Relaxed surfaces of SrSiO3 (P21/c)

Miller indices refer to the conventional cell with roughly a = 7.5 Å, b = 6.2 Å, c = 13.6 Å, beta = 116.8°. A slab's termination, or an adsorbate's site, needn't be the most stable one. Unless it was free, the lattice is the bulk crystal's, which may come from another functional.

A (001) slab (24 O, 8 Si and 8 Sr atoms), relaxed in r2SCAN with the first 16 atoms held:
40
Lattice="6.0794 0 0 0 7.4761 0 0 0 27.8674" pbc="T T F"
Si 3.575 5.728 12.034
O 5.009 6.441 12.135
Sr 0.604 0.839 12.439
Si 3.95 2.644 12.351
O 2.332 6.484 12.698
O 3.587 4.225 12.803
Sr 0.551 4.582 12.847
O 4.096 1.823 13.708
O 1.057 2.591 14.159
Sr 3.59 7.309 15.02
O 0.547 0.19 15.064
O 5.372 5.407 15.17
Sr 3.644 3.576 15.429
Si 0.91 1.771 15.517
O 1.969 5.45 15.732
Si 0.535 6.163 15.834
O 3.936 4.823 8.178
O 1.128 5.342 8.773
Sr 5.631 3.042 9.025
Si 2.589 4.748 9.046
O 3.861 1.161 9.222
O 2.145 3.157 9.225
Sr 5.307 6.698 9.203
O 1.064 0.914 9.806
Si 2.483 1.678 9.843
O 3.21 5.343 10.495
O 2.705 2.044 11.476
O 5.328 2.825 11.508
O 2.288 1.59 16.359
O 5.745 2.37 16.391
O 0.17 6.548 17.372
Si 5.523 2.737 18.025
O 4.104 3.5 18.061
O 5.184 1.258 18.642
O 0.822 3.254 18.645
Sr 2.267 5.193 18.665
Sr 2.591 1.372 18.842
Si 5.628 7.143 18.821
O 4.167 6.549 19.095
O 0.897 7.068 19.689

A (001) slab (24 O, 8 Si and 8 Sr atoms), relaxed in r2SCAN:
40
Lattice="6.0794 0 0 0 7.4761 0 0 0 26.9657" pbc="T T F"
O 1.498 5.568 7.762
O 2.606 3.23 8.591
O 3.935 1.013 8.845
Sr 5.56 2.883 8.804
Si 2.056 4.762 8.998
Sr 5.647 6.657 8.952
O 1.112 1.081 9.227
Si 2.592 1.728 9.334
O 3.396 5.38 9.827
O 0.823 4.626 10.034
O 2.675 2.08 10.975
O 5.291 2.657 11.117
Si 3.565 5.728 11.458
O 5.014 6.421 11.591
Si 3.907 2.636 11.91
Sr 0.632 0.832 11.98
O 2.338 6.49 12.152
O 3.555 4.241 12.278
Sr 0.552 4.602 12.45
O 4.019 1.85 13.287
O 0.98 2.565 13.678
Sr 3.591 7.289 14.516
O 0.515 0.174 14.688
O 5.377 5.4 14.813
Sr 3.672 3.583 14.986
Si 0.867 1.779 15.056
O 1.974 5.469 15.375
Si 0.526 6.163 15.507
O 2.251 1.758 15.849
O 5.715 2.334 15.99
O 3.862 7.265 16.931
O 0.356 6.511 17.139
Si 5.632 2.686 17.632
O 4.152 3.333 17.739
Sr 2.608 5.234 18.014
Si 5.096 7.129 17.967
O 0.895 3.402 18.121
Sr 2.521 1.532 18.162
O 5.646 1.185 18.374
O 4.538 6.323 19.203

A (100) slab (48 O, 16 Si and 16 Sr atoms), relaxed in r2SCAN:
80
Lattice="6.0794 0 0 0 13.4864 0 0 0 28.5594" pbc="T T F"
O 5.289 5.358 7.914
O 3.83 12.101 7.914
O 1.96 4.769 8.094
O 1.08 11.512 8.094
Si 0.545 5.164 8.702
Si 2.495 11.907 8.702
Sr 2.433 2.542 9.116
Sr 0.607 9.285 9.116
Sr 3.565 6.148 9.314
Sr 5.554 12.892 9.314
O 0.748 6.607 9.612
O 2.292 13.35 9.612
O 0.407 3.959 9.901
O 2.633 10.702 9.901
O 5.149 1.69 10.355
O 3.817 3.983 10.38
O 3.97 8.433 10.355
O 5.302 10.726 10.38
Si 5.216 3.259 10.66
Si 3.903 10.002 10.66
Si 2.099 0.084 11.262
Si 0.94 6.827 11.262
O 2.045 1.669 11.436
O 0.994 8.413 11.436
O 2.262 6.045 11.69
O 0.777 12.788 11.69
O 5.708 6.164 12.05
O 3.411 12.907 12.05
O 5.506 3.517 12.301
O 3.613 10.26 12.301
Sr 2.487 3.728 12.632
Sr 0.553 10.471 12.632
Sr 5.443 0.932 12.834
Sr 3.676 7.675 12.834
Si 5.542 4.96 13.195
Si 3.577 11.703 13.195
O 4.122 5.227 13.892
O 4.997 11.97 13.892
O 0.708 4.759 14.175
O 2.332 11.502 14.175
O 3.747 1.984 14.385
O 5.372 8.727 14.385
O 1.082 1.517 14.667
O 1.957 8.26 14.667
Si 2.503 1.783 15.365
Si 0.537 8.526 15.365
Sr 2.404 5.811 15.725
Sr 0.636 12.555 15.725
Sr 5.527 3.015 15.927
Sr 3.592 9.758 15.927
O 2.467 3.226 16.259
O 0.573 9.97 16.259
O 2.668 0.579 16.51
O 0.371 7.322 16.51
O 5.302 0.698 16.869
O 3.817 7.441 16.869
O 5.085 5.074 17.123
O 4.034 11.817 17.123
Si 5.139 6.659 17.297
Si 3.98 13.403 17.297
Si 2.176 3.484 17.899
Si 0.864 10.227 17.899
O 0.778 2.76 18.18
O 2.109 5.053 18.205
O 2.262 9.504 18.18
O 0.93 11.796 18.205
O 3.447 2.785 18.659
O 5.672 9.528 18.659
O 3.787 0.136 18.948
O 5.332 6.88 18.948
Sr 0.525 0.595 19.246
Sr 2.514 7.338 19.246
Sr 5.472 4.202 19.443
Sr 3.647 10.945 19.443
Si 3.585 1.58 19.857
Si 5.534 8.323 19.857
O 5 1.974 20.466
O 4.119 8.717 20.466
O 2.249 1.385 20.645
O 0.79 8.128 20.645

A (10-2) slab (48 O, 16 Si and 16 Sr atoms), relaxed in r2SCAN:
80
Lattice="6.0794 0 0 0 14.9116 0 0 0 27.8013" pbc="T T F"
O 5.255 3.846 7.777
O 3.864 11.302 7.777
Sr 5.582 1.603 8.253
Sr 3.537 9.059 8.253
Si 5.257 4.66 9.143
Si 3.862 12.116 9.143
O 0.351 5.835 9.212
O 2.689 13.291 9.212
O 1.197 0.602 9.581
O 3.847 0.815 9.613
O 1.842 8.057 9.581
O 5.272 8.271 9.613
O 3.887 5.208 9.747
O 5.233 12.664 9.747
Si 0.46 7.315 9.911
Si 2.58 14.77 9.911
O 5.803 3.433 10.223
O 3.316 10.889 10.223
Sr 2.451 3.294 10.473
Sr 0.588 10.75 10.473
Sr 3.566 7.157 11.321
Sr 5.553 14.612 11.321
O 0.375 7.03 11.583
O 2.665 14.486 11.583
Si 5.582 3.166 11.873
Si 3.537 10.622 11.873
O 2.163 5.122 12.063
O 0.877 12.578 12.063
O 0.737 2.217 12.22
O 4.098 2.667 12.248
O 2.303 9.672 12.22
O 5.022 10.123 12.248
O 5.645 4.692 12.535
O 3.474 12.148 12.535
Si 0.806 5.768 12.615
Si 2.234 13.224 12.615
Sr 2.506 1.32 13.677
O 4.025 7.129 13.729
Sr 0.533 8.775 13.677
O 5.094 14.584 13.729
Sr 3.573 4.739 14.124
O 0.985 6.385 14.072
Sr 5.546 12.194 14.124
O 2.055 13.841 14.072
Si 5.273 0.29 15.187
Si 3.846 7.746 15.187
O 0.434 1.366 15.266
O 2.605 8.822 15.266
O 1.982 3.391 15.554
O 5.343 3.842 15.581
O 1.058 10.847 15.554
O 3.776 11.297 15.581
O 3.917 0.936 15.739
O 5.203 8.392 15.739
Si 0.497 2.892 15.928
Si 2.542 10.348 15.928
O 3.414 6.484 16.218
O 5.705 13.939 16.218
Sr 0.526 6.357 16.48
Sr 2.513 13.813 16.48
Sr 3.628 2.764 17.328
Sr 5.491 10.22 17.328
O 0.276 2.625 17.578
O 2.763 10.081 17.578
Si 3.499 6.199 17.89
Si 5.62 13.655 17.89
O 2.193 0.85 18.054
O 0.847 8.306 18.054
O 2.233 5.243 18.188
O 4.882 5.456 18.22
O 0.807 12.699 18.188
O 4.237 12.912 18.22
O 5.729 0.223 18.59
O 3.39 7.679 18.59
Si 0.822 1.398 18.658
Si 2.217 8.854 18.658
Sr 0.498 4.455 19.548
Sr 2.542 11.911 19.548
O 0.824 2.212 20.025
O 2.216 9.668 20.025

A (011) slab (48 O, 16 Si and 16 Sr atoms), relaxed in r2SCAN with the first 26 atoms held:
80
Lattice="7.4761 0 0 1.3534 13.4668 0 0 0 25.9647" pbc="T T F"
Si 5.728 2.116 11.246
O 5.45 6.141 11.483
O 4.225 2.797 11.604
Sr 4.248 12.004 11.625
Si 2.644 2.229 11.724
O 3.422 9.364 11.699
Sr 7.99 12.393 11.762
O 1.729 6.583 12.027
O 2.686 0.859 12.537
O 1.823 3.375 12.467
O 6.441 1.559 12.571
Sr 7.309 4.773 12.608
Sr 3.576 5.114 12.84
Sr 5.254 8.353 13.125
Sr 1.521 8.693 13.357
O 2.389 11.908 13.394
O 6.144 12.608 13.427
O 7.006 10.092 13.497
O 7.101 6.884 13.938
Sr 0.839 1.074 14.203
Si 6.186 11.237 14.241
Sr 4.582 1.463 14.34
O 5.407 4.103 14.265
O 4.604 10.67 14.361
O 3.38 7.326 14.482
Si 3.102 11.351 14.719
O 6.797 12.994 7.908
O 0.95 1.11 8.06
O 4.609 2.187 8.157
Sr 5.246 11.117 8.164
Sr 1.373 11.89 8.2
O 7.3 9.931 8.432
Si 4.753 0.725 8.726
O 5.39 6.486 8.794
Sr 0.708 3.605 8.9
O 3.196 10.305 9.137
O 4.604 13.448 9.071
Sr 4.523 4.342 9.193
Si 1.755 0.658 9.34
O 2.264 7.832 9.743
O 2.442 5.108 9.863
O 7.642 6.095 9.981
Si 7.117 9.769 10.021
Si 6.134 6.795 10.147
O 2.093 2.043 10.191
O 2.344 13.002 10.216
O 5.433 0.801 10.278
Si 2.629 9.334 10.296
Si 1.724 6.442 10.426
O 6.493 3.313 10.505
O 6.219 11.033 10.501
O 6.445 8.379 10.563
O 1.115 9.972 10.757
O 7.714 3.495 15.208
O 2.384 5.088 15.402
O 2.61 2.434 15.463
Si 7.105 7.025 15.539
O 2.337 10.154 15.46
O 6.485 0.465 15.749
Si 6.201 4.133 15.669
O 3.397 12.665 15.687
Si 2.696 6.672 15.817
O 6.736 11.424 15.774
Si 1.713 3.698 15.944
O 1.187 7.372 15.984
O 6.387 8.359 16.102
O 6.566 5.635 16.222
Si 7.074 12.809 16.624
O 5.633 3.162 16.827
Sr 4.307 9.125 16.771
O 4.226 0.018 16.893
Sr 8.121 9.861 17.064
O 3.439 6.981 17.171
Si 4.076 12.742 17.239
O 1.53 3.536 17.533
Sr 7.457 1.577 17.765
Sr 3.583 2.35 17.8
O 4.22 11.279 17.807
O 7.88 12.357 17.905
O 2.032 0.472 18.057
